Relaxed structures from a DFT study of the aqueous cleavage of the B-N bond of B(OH)2-NHSiH3 (a cluster model of SiBN) by acid hydrolysis with H3O⁺; 3 further explicit waters

They can include metastable forms and fragments. Learned potentials proposed many of the starting structures.

The reactants' complex (1 B, 15 H, 1 N, 6 O and 1 Si atoms, charge +1, singlet), relaxed in B3LYP-D4 in a continuum of water:
24
pbc="F F F"
O 0.677 -1.075 1.297
B 0.786 0.298 1.197
O 2.006 0.818 0.818
N -0.377 1.092 1.459
Si -1.855 0.502 2.188
O 0.126 -0.554 -2.381
O -0.759 -2.341 -0.761
O -0.966 1.587 -1.469
O 2.591 -0.21 -1.74
H 1.516 -1.537 1.147
H 2.041 1.787 0.78
H -0.215 2.098 1.529
H -2.449 -0.548 1.329
H -1.623 -0.068 3.539
H -2.776 1.657 2.289
H -0.25 -1.3 -1.783
H -0.331 0.31 -2.069
H 1.124 -0.457 -2.153
H -1.723 -2.299 -0.657
H -0.39 -1.977 0.073
H -0.874 1.476 -0.498
H -1.922 1.636 -1.632
H 3.106 -1.03 -1.682
H 2.537 0.133 -0.821

The products' complex (1 B, 15 H, 1 N, 6 O and 1 Si atoms, charge +1, singlet), relaxed in B3LYP-D4 in a continuum of water:
24
pbc="F F F"
O 1.794 2.932 -0.035
B 0.672 2.166 -0.26
O 0.716 1.204 -1.241
N 0.405 -2.075 0.099
Si 0.249 -1.577 1.85
O -0.407 2.444 0.529
O 2.64 -0.811 -1.043
O -2.787 1.009 0.392
O -1.397 -0.498 -1.375
H 2.531 2.701 -0.62
H -3.041 0.602 1.236
H 0.346 -3.092 -0.044
H 0.463 -0.12 1.854
H 1.296 -2.314 2.58
H -1.114 -1.958 2.266
H -3.552 1.543 0.123
H -0.339 -1.629 -0.492
H -1.211 1.895 0.405
H 3.325 -0.559 -0.404
H 2.094 -0.002 -1.163
H -2.057 -0.037 -0.804
H 1.317 -1.745 -0.31
H -1.848 -0.726 -2.202
H -0.095 0.645 -1.341

An intermediate (1 B, 15 H, 1 N, 6 O and 1 Si atoms, charge +1, singlet), relaxed in B3LYP-D4 in a continuum of water:
24
pbc="F F F"
O 0.43 -1.117 -0.217
B 0.224 0.273 -0.581
O 1.294 1.188 -0.221
N 0.046 0.326 -2.225
Si -0.956 -1.019 -2.925
O -1.039 0.698 0.009
O 1.428 1.627 2.462
O -0.861 0.49 2.552
O -0.192 -1.965 2.287
H 1.319 -1.429 -0.438
H 2.155 0.934 -0.585
H 0.984 0.313 -2.648
H -2.13 -1.203 -2.054
H -1.359 -0.588 -4.28
H -0.093 -2.212 -2.983
H 1.469 1.545 1.472
H -0.335 1.248 -2.479
H -1.268 1.61 -0.225
H 0.038 0.976 2.668
H 1.435 2.579 2.649
H -1.044 0.614 1.544
H -0.646 -0.513 2.61
H 0.027 -1.779 1.336
H -0.929 -2.596 2.272

An intermediate (1 B, 15 H, 1 N, 6 O and 1 Si atoms, charge +1, singlet), relaxed in B3LYP-D4 in a continuum of water:
24
pbc="F F F"
O -0.046 -1.44 -1.816
B 0.14 -0.797 -0.565
O 0.244 -1.702 0.538
N -1.113 0.172 -0.202
Si -2.61 -0.704 0.366
O 0.608 -0.549 3.006
O 1.796 1.395 1.552
O 1.37 0.114 -0.623
O 1.52 1.669 -2.696
H -0.023 -0.839 -2.575
H 0.831 -2.448 0.347
H -0.818 0.844 0.522
H -2.777 -1.889 -0.492
H -3.729 0.247 0.204
H -2.391 -1.041 1.783
H -0.267 -0.355 3.376
H -1.323 0.752 -1.026
H 0.429 -1.049 2.173
H 1.31 2.234 1.584
H 1.34 0.795 2.2
H 1.559 0.663 0.227
H 1.425 0.722 -1.434
H 0.649 1.993 -2.978
H 1.878 1.211 -3.474
